Relaxed structures from a DFT study of Sb on Cu's site at the 1/2⟨110⟩ edge dislocation in Cu (Fm-3m)

They can include metastable forms and reference structures, such as a clean host or a free molecule. Learned potentials proposed many of the starting structures, and made any amorphous part.

The defect in the dipole's cell (Cu743Sb), relaxed in PBEsol with the first 506 atoms held:
744
Lattice="39.2928 0 0 0.0652 24.6673 2.1821 0 0 8.7284" pbc="T T T"
Cu 5.089 1.185 0.643
Cu 7.713 1.241 0.63
Cu 12.999 1.242 0.629
Cu 15.63 1.194 0.639
Cu 10.354 1.254 0.627
Cu 18.799 7.198 0.646
Cu 36.534 0.855 0.705
Cu 39.145 0.963 0.687
Cu 2.47 1.083 0.664
Cu 4.413 7.314 0.707
Cu 16.393 7.328 0.745
Cu 6.801 7.376 0.841
Cu 14.007 7.36 0.882
Cu 9.194 7.347 0.952
Cu 11.606 7.337 0.968
Cu 11.69 3.262 1.247
Cu 1.09 3.043 1.344
Cu 19.637 3.057 1.338
Cu 3.714 3.163 1.313
Cu 6.355 3.248 1.277
Cu 14.358 3.248 1.267
Cu 17.007 3.177 1.303
Cu 9.016 3.266 1.251
Cu 25.071 9.005 1.345
Cu 27.552 8.967 1.328
Cu 30.038 8.955 1.322
Cu 32.524 8.962 1.328
Cu 35.009 8.998 1.342
Cu 32.599 2.797 1.386
Cu 35.184 2.846 1.381
Cu 37.776 2.931 1.367
Cu 22.6 9.085 1.366
Cu 37.483 9.075 1.36
Cu 0.648 9.191 1.385
Cu 20.147 9.207 1.397
Cu 3.089 9.328 1.43
Cu 17.708 9.346 1.448
Cu 37.361 15.303 1.44
Cu 5.526 9.432 1.498
Cu 15.269 9.433 1.52
Cu 0.508 15.44 1.487
Cu 2.964 15.559 1.514
Cu 5.437 15.64 1.531
Cu 15.375 15.643 1.532
Cu 7.921 15.679 1.546
Cu 12.893 15.679 1.548
Cu 10.399 9.442 1.607
Cu 12.832 9.444 1.587
Cu 7.966 9.455 1.571
Cu 10.407 15.689 1.554
Cu 10.356 5.27 1.825
Cu 13.034 5.269 1.841
Cu 4.961 5.233 1.935
Cu 15.742 5.24 1.909
Cu 7.671 5.276 1.856
Cu 21.044 5.02 2.031
Cu 38.989 5.01 2.039
Cu 2.3 5.124 2.001
Cu 18.425 5.138 1.986
Cu 28.745 4.833 2.072
Cu 31.298 4.831 2.073
Cu 23.625 4.925 2.056
Cu 26.189 4.862 2.068
Cu 33.853 4.858 2.071
Cu 36.414 4.918 2.061
Cu 33.744 11.046 2.075
Cu 36.209 11.102 2.103
Cu 38.665 11.208 2.132
Cu 1.818 11.341 2.164
Cu 18.982 11.357 2.171
Cu 4.266 11.46 2.203
Cu 6.72 11.522 2.248
Cu 16.533 11.468 2.212
Cu 36.041 17.319 2.158
Cu 38.456 17.451 2.243
Cu 35.344 23.451 2.234
Cu 37.963 23.549 2.213
Cu 1.288 23.669 2.191
Cu 3.9 23.779 2.171
Cu 16.947 23.789 2.17
Cu 6.506 23.856 2.16
Cu 9.114 23.892 2.158
Cu 11.727 23.894 2.159
Cu 14.338 23.862 2.16
Cu 9.175 11.532 2.286
Cu 11.625 11.528 2.291
Cu 14.078 11.518 2.26
Cu 1.626 17.575 2.27
Cu 4.123 17.67 2.273
Cu 6.636 17.729 2.274
Cu 14.188 17.732 2.275
Cu 9.154 17.755 2.276
Cu 11.671 17.755 2.277
Cu 3.779 1.138 2.835
Cu 6.399 1.22 2.817
Cu 14.316 1.224 2.814
Cu 16.941 1.15 2.831
Cu 9.031 1.251 2.81
Cu 11.678 1.251 2.809
Cu 24.998 6.94 2.784
Cu 27.512 6.899 2.781
Cu 30.03 6.886 2.78
Cu 32.547 6.896 2.782
Cu 35.064 6.934 2.784
Cu 22.495 7.017 2.787
Cu 37.572 7.008 2.784
Cu 0.765 7.115 2.794
Cu 20.02 7.13 2.805
Cu 3.209 7.248 2.841
Cu 34.956 13.138 2.828
Cu 35.231 0.814 2.894
Cu 37.838 0.906 2.879
Cu 1.16 1.023 2.858
Cu 17.591 7.269 2.869
Cu 37.408 13.226 2.871
Cu 0.561 13.357 2.907
Cu 3.01 13.484 2.937
Cu 17.794 13.494 2.938
Cu 5.608 7.36 2.953
Cu 15.2 7.36 2.996
Cu 5.47 13.57 2.965
Cu 7.936 13.607 2.993
Cu 10.403 13.612 3.007
Cu 12.869 13.604 2.997
Cu 15.334 13.572 2.97
Cu 0.148 19.567 3.039
Cu 2.738 19.674 3.008
Cu 5.306 19.753 2.991
Cu 7.864 19.8 2.985
Cu 10.417 19.815 2.985
Cu 12.971 19.803 2.987
Cu 15.529 19.76 2.993
Cu 12.81 7.347 3.118
Cu 7.995 7.365 3.088
Cu 36.807 19.45 3.092
Cu 10.399 7.336 3.155
Cu 7.683 3.263 3.444
Cu 10.353 3.264 3.428
Cu 13.026 3.259 3.437
Cu 39.077 2.984 3.539
Cu 2.4 3.104 3.512
Cu 18.324 3.12 3.504
Cu 5.032 3.214 3.477
Cu 15.685 3.222 3.467
Cu 23.833 9.04 3.537
Cu 26.311 8.982 3.518
Cu 28.795 8.958 3.506
Cu 31.281 8.956 3.506
Cu 33.767 8.975 3.517
Cu 36.248 9.031 3.533
Cu 33.891 2.817 3.567
Cu 36.479 2.884 3.558
Cu 21.371 9.142 3.562
Cu 38.715 9.129 3.553
Cu 1.87 9.259 3.587
Cu 18.926 9.278 3.602
Cu 4.307 9.389 3.643
Cu 36.143 15.245 3.589
Cu 38.58 15.371 3.648
Cu 14.05 9.445 3.74
Cu 16.489 9.4 3.664
Cu 6.747 9.452 3.719
Cu 1.733 15.503 3.684
Cu 4.199 15.605 3.705
Cu 16.613 15.611 3.704
Cu 6.678 15.664 3.721
Cu 9.164 15.687 3.733
Cu 11.65 15.686 3.735
Cu 14.135 15.665 3.723
Cu 38.032 21.527 3.731
Cu 1.356 21.648 3.703
Cu 3.956 21.751 3.683
Cu 6.545 21.821 3.673
Cu 14.296 21.827 3.674
Cu 9.128 21.856 3.671
Cu 11.711 21.858 3.672
Cu 9.183 9.448 3.778
Cu 11.615 9.441 3.786
Cu 9.018 5.274 4.016
Cu 11.693 5.269 4.009
Cu 17.093 5.196 4.133
Cu 6.315 5.265 4.074
Cu 14.385 5.262 4.051
Cu 24.909 4.889 4.246
Cu 35.132 4.884 4.25
Cu 22.338 4.968 4.228
Cu 37.699 4.961 4.234
Cu 0.993 5.065 4.204
Cu 19.741 5.077 4.194
Cu 3.622 5.183 4.154
Cu 32.511 11.035 4.245
Cu 27.468 4.844 4.253
Cu 30.021 4.828 4.255
Cu 32.575 4.841 4.255
Cu 34.978 11.068 4.271
Cu 37.438 11.149 4.3
Cu 0.595 11.273 4.329
Cu 5.203 23.822 4.347
Cu 15.642 23.831 4.346
Cu 7.809 23.879 4.34
Cu 10.42 23.897 4.341
Cu 13.033 23.882 4.341
Cu 3.041 11.406 4.365
Cu 17.758 11.419 4.373
Cu 5.492 11.499 4.407
Cu 15.305 11.501 4.418
Cu 37.243 17.382 4.391
Cu 0.389 17.517 4.444
Cu 36.653 23.495 4.406
Cu 39.272 23.609 4.384
Cu 2.595 23.727 4.363
Cu 7.948 11.531 4.452
Cu 10.4 11.53 4.475
Cu 12.851 11.526 4.461
Cu 2.872 17.626 4.455
Cu 5.379 17.704 4.455
Cu 7.895 17.745 4.457
Cu 12.93 17.747 4.459
Cu 15.445 17.709 4.456
Cu 10.413 17.758 4.459
Cu 2.47 1.083 5.029
Cu 5.089 1.185 5.007
Cu 7.713 1.241 4.994
Cu 12.999 1.242 4.993
Cu 15.63 1.194 5.003
Cu 10.354 1.254 4.991
Cu 26.254 6.915 4.964
Cu 28.771 6.889 4.962
Cu 31.288 6.888 4.963
Cu 33.806 6.911 4.966
Cu 23.744 6.974 4.967
Cu 36.32 6.966 4.966
Cu 21.253 7.069 4.975
Cu 38.819 7.058 4.969
Cu 1.993 7.179 4.992
Cu 18.799 7.198 5.011
Cu 36.183 13.174 5.033
Cu 36.534 0.855 5.07
Cu 39.145 0.963 5.051
Cu 4.413 7.314 5.071
Cu 16.393 7.328 5.109
Cu 38.631 13.289 5.072
Cu 1.784 13.423 5.105
Cu 4.239 13.533 5.133
Cu 16.565 13.54 5.136
Cu 6.801 7.376 5.206
Cu 14.007 7.36 5.246
Cu 6.703 13.594 5.162
Cu 9.17 13.612 5.185
Cu 11.636 13.61 5.187
Cu 14.101 13.593 5.167
Cu 38.132 19.508 5.243
Cu 1.447 19.623 5.204
Cu 4.023 19.717 5.18
Cu 6.586 19.781 5.169
Cu 9.141 19.811 5.166
Cu 11.694 19.812 5.167
Cu 14.249 19.785 5.171
Cu 9.194 7.347 5.316
Cu 11.606 7.337 5.332
Cu 6.355 3.248 5.641
Cu 14.358 3.248 5.632
Cu 9.016 3.266 5.615
Cu 11.69 3.262 5.612
Cu 35.184 2.846 5.746
Cu 37.776 2.931 5.731
Cu 1.09 3.043 5.708
Cu 19.637 3.057 5.702
Cu 3.714 3.163 5.677
Cu 17.007 3.177 5.668
Cu 25.071 9.005 5.709
Cu 27.552 8.967 5.693
Cu 30.038 8.955 5.686
Cu 32.524 8.962 5.692
Cu 35.009 8.998 5.707
Cu 22.6 9.085 5.73
Cu 37.483 9.075 5.724
Cu 32.599 2.797 5.75
Cu 0.648 9.191 5.75
Cu 20.147 9.207 5.761
Cu 3.089 9.328 5.794
Cu 17.708 9.346 5.812
Cu 37.361 15.303 5.804
Cu 5.526 9.432 5.862
Cu 15.269 9.433 5.884
Cu 7.966 9.455 5.936
Cu 0.508 15.44 5.851
Cu 2.964 15.559 5.878
Cu 5.437 15.64 5.896
Cu 15.375 15.643 5.896
Cu 7.921 15.679 5.91
Cu 10.407 15.689 5.918
Cu 12.893 15.679 5.912
Cu 36.717 21.469 5.93
Cu 39.343 21.589 5.898
Cu 2.658 21.703 5.874
Cu 5.251 21.791 5.859
Cu 7.837 21.843 5.854
Cu 13.003 21.847 5.855
Cu 15.589 21.798 5.86
Cu 10.42 21.861 5.854
Cu 10.399 9.442 5.971
Cu 12.832 9.444 5.951
Cu 7.671 5.276 6.22
Cu 10.356 5.27 6.189
Cu 13.034 5.268 6.205
Cu 18.425 5.138 6.35
Cu 4.961 5.233 6.299
Cu 15.742 5.24 6.273
Cu 28.745 4.833 6.436
Cu 31.298 4.831 6.437
Cu 23.625 4.925 6.421
Cu 26.189 4.862 6.432
Cu 33.853 4.858 6.435
Cu 36.414 4.918 6.425
Cu 21.044 5.02 6.395
Cu 38.989 5.01 6.403
Cu 2.3 5.124 6.365
Cu 33.744 11.046 6.439
Cu 36.209 11.102 6.468
Cu 38.665 11.208 6.496
Cu 1.818 11.341 6.528
Cu 18.982 11.357 6.535
Cu 36.041 17.319 6.522
Cu 3.9 23.779 6.536
Cu 16.947 23.789 6.534
Cu 6.506 23.856 6.524
Cu 9.114 23.892 6.523
Cu 11.727 23.894 6.523
Cu 14.338 23.862 6.525
Cu 4.266 11.46 6.567
Cu 6.72 11.522 6.612
Cu 9.175 11.532 6.65
Cu 14.078 11.518 6.624
Cu 16.533 11.468 6.577
Cu 38.456 17.451 6.607
Cu 1.626 17.575 6.634
Cu 4.123 17.67 6.637
Cu 6.636 17.729 6.638
Cu 14.188 17.732 6.639
Cu 9.154 17.755 6.641
Cu 11.671 17.755 6.642
Cu 35.344 23.451 6.598
Cu 37.963 23.549 6.577
Cu 1.288 23.669 6.555
Cu 11.625 11.528 6.655
Cu 24.998 6.94 7.148
Cu 27.512 6.899 7.145
Cu 30.03 6.886 7.144
Cu 32.547 6.896 7.146
Cu 35.064 6.934 7.148
Cu 37.572 7.008 7.148
Cu 37.838 0.906 7.243
Cu 1.16 1.023 7.222
Cu 3.779 1.138 7.199
Cu 6.399 1.22 7.181
Cu 14.316 1.224 7.178
Cu 16.941 1.15 7.195
Cu 9.031 1.251 7.173
Cu 11.678 1.251 7.173
Cu 22.495 7.017 7.151
Cu 0.765 7.115 7.157
Cu 20.02 7.13 7.168
Cu 3.209 7.248 7.204
Cu 17.591 7.269 7.233
Cu 34.956 13.138 7.192
Cu 37.408 13.226 7.235
Cu 35.231 0.814 7.258
Cu 5.608 7.36 7.316
Cu 0.561 13.357 7.271
Cu 3.01 13.484 7.302
Cu 17.794 13.494 7.303
Cu 5.47 13.57 7.33
Cu 15.334 13.572 7.334
Cu 7.864 19.8 7.349
Cu 10.417 19.815 7.349
Cu 15.2 7.36 7.36
Cu 7.936 13.607 7.357
Cu 10.403 13.612 7.371
Cu 12.869 13.604 7.362
Cu 0.148 19.567 7.403
Cu 2.738 19.674 7.372
Cu 5.306 19.753 7.355
Cu 12.971 19.803 7.351
Cu 15.529 19.76 7.357
Cu 10.399 7.336 7.519
Cu 12.809 7.347 7.482
Cu 7.995 7.365 7.452
Cu 36.807 19.45 7.456
Cu 5.032 3.214 7.841
Cu 15.685 3.222 7.83
Cu 7.683 3.263 7.808
Cu 10.353 3.264 7.792
Cu 13.026 3.259 7.801
Cu 33.891 2.817 7.931
Cu 36.479 2.884 7.921
Cu 39.077 2.984 7.902
Cu 2.4 3.104 7.875
Cu 18.324 3.12 7.868
Cu 23.833 9.04 7.901
Cu 26.311 8.982 7.882
Cu 28.795 8.958 7.869
Cu 31.281 8.956 7.869
Cu 33.767 8.975 7.881
Cu 36.248 9.031 7.896
Cu 21.371 9.142 7.926
Cu 38.715 9.129 7.917
Cu 1.87 9.259 7.951
Cu 18.926 9.278 7.965
Cu 4.307 9.389 8.007
Cu 16.489 9.4 8.028
Cu 36.143 15.245 7.954
Cu 38.58 15.371 8.013
Cu 1.733 15.503 8.049
Cu 3.956 21.751 8.048
Cu 6.545 21.821 8.037
Cu 14.296 21.827 8.038
Cu 9.128 21.856 8.036
Cu 11.711 21.858 8.036
Cu 9.183 9.448 8.142
Cu 14.05 9.445 8.104
Cu 6.747 9.452 8.083
Cu 4.199 15.605 8.07
Cu 16.613 15.611 8.069
Cu 6.678 15.664 8.086
Cu 9.164 15.687 8.098
Cu 11.65 15.686 8.099
Cu 14.135 15.665 8.088
Cu 38.032 21.527 8.095
Cu 1.356 21.648 8.067
Cu 11.615 9.441 8.15
Cu 6.315 5.265 8.438
Cu 9.018 5.274 8.38
Cu 11.693 5.269 8.373
Cu 14.385 5.262 8.414
Cu 3.622 5.183 8.518
Cu 17.093 5.196 8.497
Cu 27.468 4.844 8.616
Cu 30.021 4.828 8.618
Cu 32.575 4.841 8.619
Cu 24.909 4.889 8.609
Cu 35.132 4.884 8.613
Cu 22.338 4.968 8.592
Cu 37.699 4.961 8.597
Cu 0.993 5.065 8.568
Cu 19.741 5.077 8.558
Cu 32.511 11.035 8.608
Cu 34.978 11.068 8.635
Cu 37.438 11.149 8.663
Cu 0.595 11.273 8.693
Cu 3.041 11.406 8.729
Cu 17.758 11.419 8.737
Cu 39.272 23.609 8.749
Cu 2.595 23.727 8.727
Cu 5.203 23.822 8.711
Cu 15.642 23.831 8.711
Cu 7.809 23.879 8.705
Cu 10.42 23.897 8.706
Cu 13.033 23.882 8.706
Cu 5.492 11.499 8.771
Cu 7.948 11.531 8.816
Cu 10.4 11.53 8.839
Cu 12.851 11.526 8.825
Cu 15.305 11.501 8.782
Cu 37.243 17.382 8.756
Cu 0.389 17.517 8.809
Cu 2.872 17.626 8.82
Cu 5.379 17.704 8.82
Cu 7.895 17.745 8.822
Cu 12.93 17.747 8.823
Cu 15.445 17.709 8.821
Cu 10.413 17.758 8.824
Cu 36.653 23.495 8.771
Cu 26.254 6.915 9.328
Cu 28.771 6.889 9.326
Cu 31.288 6.888 9.327
Cu 33.806 6.911 9.329
Cu 23.744 6.974 9.331
Cu 36.32 6.966 9.33
Cu 21.253 7.069 9.338
Cu 38.819 7.058 9.332
Cu 1.993 7.179 9.356
Cu 36.183 13.174 9.398
Cu 38.631 13.289 9.437
Cu 1.784 13.423 9.47
Cu 4.239 13.533 9.498
Cu 16.565 13.54 9.501
Cu 6.703 13.594 9.527
Cu 9.17 13.612 9.549
Cu 14.101 13.593 9.532
Cu 4.023 19.717 9.545
Cu 6.586 19.781 9.534
Cu 9.141 19.811 9.531
Cu 11.694 19.812 9.532
Cu 14.249 19.785 9.536
Cu 11.636 13.61 9.552
Cu 38.132 19.508 9.608
Cu 1.447 19.623 9.568
Cu 2.658 21.703 10.239
Cu 5.251 21.791 10.224
Cu 7.837 21.843 10.218
Cu 13.003 21.847 10.22
Cu 15.589 21.798 10.224
Cu 10.42 21.861 10.219
Cu 36.717 21.469 10.295
Cu 39.343 21.589 10.263
Cu 26.096 0.796 0.701
Cu 28.708 0.759 0.707
Cu 31.321 0.753 0.714
Cu 33.93 0.784 0.716
Cu 23.485 0.875 0.694
Cu 20.869 0.98 0.68
Cu 18.249 1.099 0.66
Cu 27.433 2.804 1.38
Cu 30.016 2.786 1.383
Cu 22.249 2.944 1.361
Cu 24.846 2.857 1.374
Cu 25.176 15.183 1.37
Cu 34.925 15.205 1.371
Cu 22.735 15.299 1.437
Cu 20.301 15.451 1.481
Cu 17.846 15.567 1.51
Cu 28.862 17.295 1.911
Cu 31.268 17.291 1.927
Cu 26.468 17.185 1.984
Cu 33.658 17.265 2.029
Cu 26.346 11.044 2.077
Cu 28.813 11.028 2.054
Cu 31.278 11.03 2.054
Cu 23.881 11.103 2.108
Cu 21.427 11.218 2.136
Cu 24.051 17.294 2.148
Cu 21.643 17.462 2.237
Cu 27.437 23.411 2.228
Cu 30.083 23.395 2.24
Cu 32.726 23.404 2.248
Cu 24.795 23.473 2.214
Cu 22.172 23.57 2.203
Cu 19.553 23.687 2.189
Cu 19.185 17.584 2.263
Cu 16.695 17.675 2.27
Cu 25.141 13.125 2.832
Cu 27.6 13.101 2.786
Cu 30.05 13.109 2.765
Cu 32.502 13.109 2.784
Cu 24.792 0.828 2.879
Cu 27.4 0.772 2.886
Cu 30.023 0.761 2.898
Cu 32.631 0.768 2.9
Cu 22.172 0.929 2.874
Cu 19.556 1.042 2.855
Cu 22.687 13.226 2.872
Cu 20.243 13.369 2.906
Cu 20.648 19.582 3.03
Cu 18.083 19.684 3.005
Cu 23.212 19.46 3.06
Sb 26.045 19.397 3.193
Cu 28.846 19.376 3.241
Cu 31.45 19.368 3.224
Cu 34.125 19.374 3.168
Cu 20.944 3.001 3.533
Cu 26.404 15.162 3.516
Cu 28.84 15.192 3.457
Cu 31.271 15.19 3.461
Cu 33.706 15.186 3.516
Cu 26.14 2.824 3.561
Cu 28.724 2.791 3.564
Cu 31.309 2.791 3.568
Cu 23.551 2.895 3.55
Cu 23.953 15.225 3.589
Cu 21.52 15.379 3.644
Cu 19.076 15.513 3.679
Cu 22.065 21.556 3.725
Cu 19.467 21.666 3.701
Cu 16.879 21.763 3.684
Cu 27.507 21.45 3.821
Cu 30.122 21.398 3.81
Cu 32.766 21.383 3.798
Cu 35.405 21.424 3.767
Cu 24.649 21.498 3.767
Cu 30.065 17.298 4.093
Cu 27.579 11.035 4.247
Cu 30.044 11.03 4.233
Cu 27.663 17.258 4.15
Cu 32.465 17.274 4.151
Cu 25.113 11.068 4.276
Cu 22.653 11.156 4.305
Cu 20.204 11.288 4.335
Cu 25.234 17.196 4.301
Cu 34.849 17.276 4.278
Cu 22.847 17.386 4.392
Cu 20.416 17.527 4.438
Cu 26.115 23.433 4.4
Cu 28.788 23.426 4.429
Cu 31.419 23.404 4.432
Cu 34.04 23.423 4.426
Cu 23.463 23.536 4.4
Cu 20.853 23.633 4.382
Cu 18.246 23.744 4.362
Cu 17.941 17.635 4.45
Cu 20.867 0.982 5.047
Cu 18.247 1.099 5.026
Cu 26.37 13.113 4.991
Cu 28.823 13.113 4.953
Cu 31.275 13.107 4.952
Cu 33.729 13.117 4.987
Cu 23.915 13.171 5.037
Cu 26.096 0.786 5.063
Cu 28.705 0.751 5.069
Cu 31.327 0.758 5.082
Cu 33.933 0.786 5.082
Cu 23.488 0.866 5.056
Cu 21.467 13.299 5.071
Cu 19.02 13.436 5.105
Cu 21.955 19.525 5.233
Cu 19.368 19.636 5.199
Cu 16.804 19.727 5.18
Cu 35.473 19.402 5.309
Cu 24.583 19.4 5.365
Cu 30.123 19.373 5.424
Cu 32.779 19.364 5.385
Cu 27.503 19.375 5.48
Cu 30.055 15.194 5.634
Cu 27.432 2.799 5.744
Cu 30.014 2.783 5.746
Cu 22.252 2.941 5.724
Cu 24.847 2.852 5.737
Cu 25.18 15.189 5.75
Cu 27.619 15.191 5.667
Cu 32.487 15.184 5.664
Cu 34.925 15.205 5.735
Cu 22.74 15.304 5.803
Cu 20.303 15.452 5.845
Cu 17.847 15.567 5.874
Cu 26.067 21.394 5.946
Cu 23.379 21.495 5.925
Cu 20.765 21.61 5.895
Cu 18.173 21.717 5.874
Cu 28.795 21.402 5.998
Cu 31.444 21.385 5.991
Cu 34.086 21.393 5.967
Cu 28.86 17.297 6.285
Cu 31.269 17.289 6.292
Cu 26.345 11.049 6.443
Cu 28.811 11.032 6.418
Cu 31.278 11.028 6.417
Cu 26.452 17.275 6.382
Cu 33.658 17.264 6.393
Cu 23.882 11.107 6.473
Cu 21.427 11.219 6.501
Cu 24.054 17.306 6.531
Cu 21.642 17.462 6.604
Cu 19.184 17.585 6.627
Cu 16.694 17.676 6.636
Cu 27.435 23.402 6.581
Cu 30.101 23.405 6.615
Cu 32.732 23.407 6.615
Cu 24.798 23.459 6.569
Cu 22.163 23.573 6.573
Cu 19.55 23.69 6.555
Cu 27.598 13.112 7.15
Cu 30.052 13.105 7.128
Cu 32.502 13.109 7.148
Cu 24.792 0.824 7.244
Cu 22.182 0.919 7.233
Cu 19.559 1.04 7.219
Cu 25.142 13.136 7.199
Cu 22.688 13.229 7.236
Cu 30.011 0.746 7.255
Cu 27.4 0.765 7.251
Cu 32.627 0.764 7.265
Cu 20.244 13.371 7.27
Cu 23.261 19.459 7.439
Cu 20.656 19.581 7.393
Cu 18.084 19.685 7.369
Cu 26.027 19.381 7.545
Cu 34.125 19.374 7.532
Cu 28.798 19.371 7.608
Cu 31.444 19.366 7.589
Cu 28.844 15.187 7.82
Cu 31.272 15.189 7.824
Cu 26.141 2.824 7.923
Cu 28.723 2.789 7.926
Cu 31.306 2.786 7.93
Cu 23.551 2.895 7.913
Cu 20.947 2.997 7.896
Cu 26.403 15.184 7.884
Cu 33.706 15.187 7.879
Cu 23.957 15.239 7.959
Cu 21.524 15.383 8.008
Cu 19.077 15.513 8.043
Cu 16.879 21.763 8.048
Cu 24.721 21.429 8.087
Cu 27.415 21.378 8.121
Cu 35.405 21.424 8.131
Cu 22.075 21.548 8.085
Cu 19.47 21.665 8.067
Cu 30.11 21.386 8.173
Cu 32.764 21.382 8.165
Cu 27.658 17.27 8.486
Cu 30.065 17.297 8.454
Cu 32.465 17.274 8.516
Cu 27.579 11.035 8.609
Cu 30.046 11.026 8.597
Cu 25.112 11.069 8.639
Cu 25.262 17.269 8.625
Cu 34.849 17.277 8.642
Cu 22.652 11.156 8.668
Cu 20.203 11.287 8.699
Cu 23.489 23.508 8.749
Cu 20.861 23.628 8.746
Cu 18.247 23.743 8.727
Cu 22.861 17.391 8.753
Cu 20.419 17.525 8.8
Cu 17.943 17.634 8.814
Cu 26.115 23.429 8.752
Cu 28.754 23.392 8.774
Cu 31.411 23.398 8.797
Cu 34.039 23.422 8.791
Cu 28.829 13.102 9.315
Cu 31.278 13.105 9.316
Cu 26.371 13.11 9.354
Cu 33.73 13.117 9.351
Cu 23.912 13.17 9.4
Cu 21.464 13.297 9.434
Cu 19.02 13.436 9.469
Cu 16.804 19.726 9.544
Cu 24.557 19.406 9.595
Cu 21.949 19.521 9.589
Cu 19.367 19.635 9.561
Cu 27.456 19.365 9.695
Cu 32.778 19.365 9.747
Cu 35.473 19.402 9.674
Cu 30.116 19.37 9.778
Cu 27.633 15.164 10.022
Cu 30.062 15.191 9.997
Cu 32.489 15.184 10.029
Cu 26.059 21.437 10.245
Cu 18.172 21.716 10.237
Cu 28.767 21.387 10.33
Cu 34.087 21.393 10.331
Cu 23.386 21.494 10.266
Cu 20.77 21.608 10.257
Cu 31.436 21.381 10.352
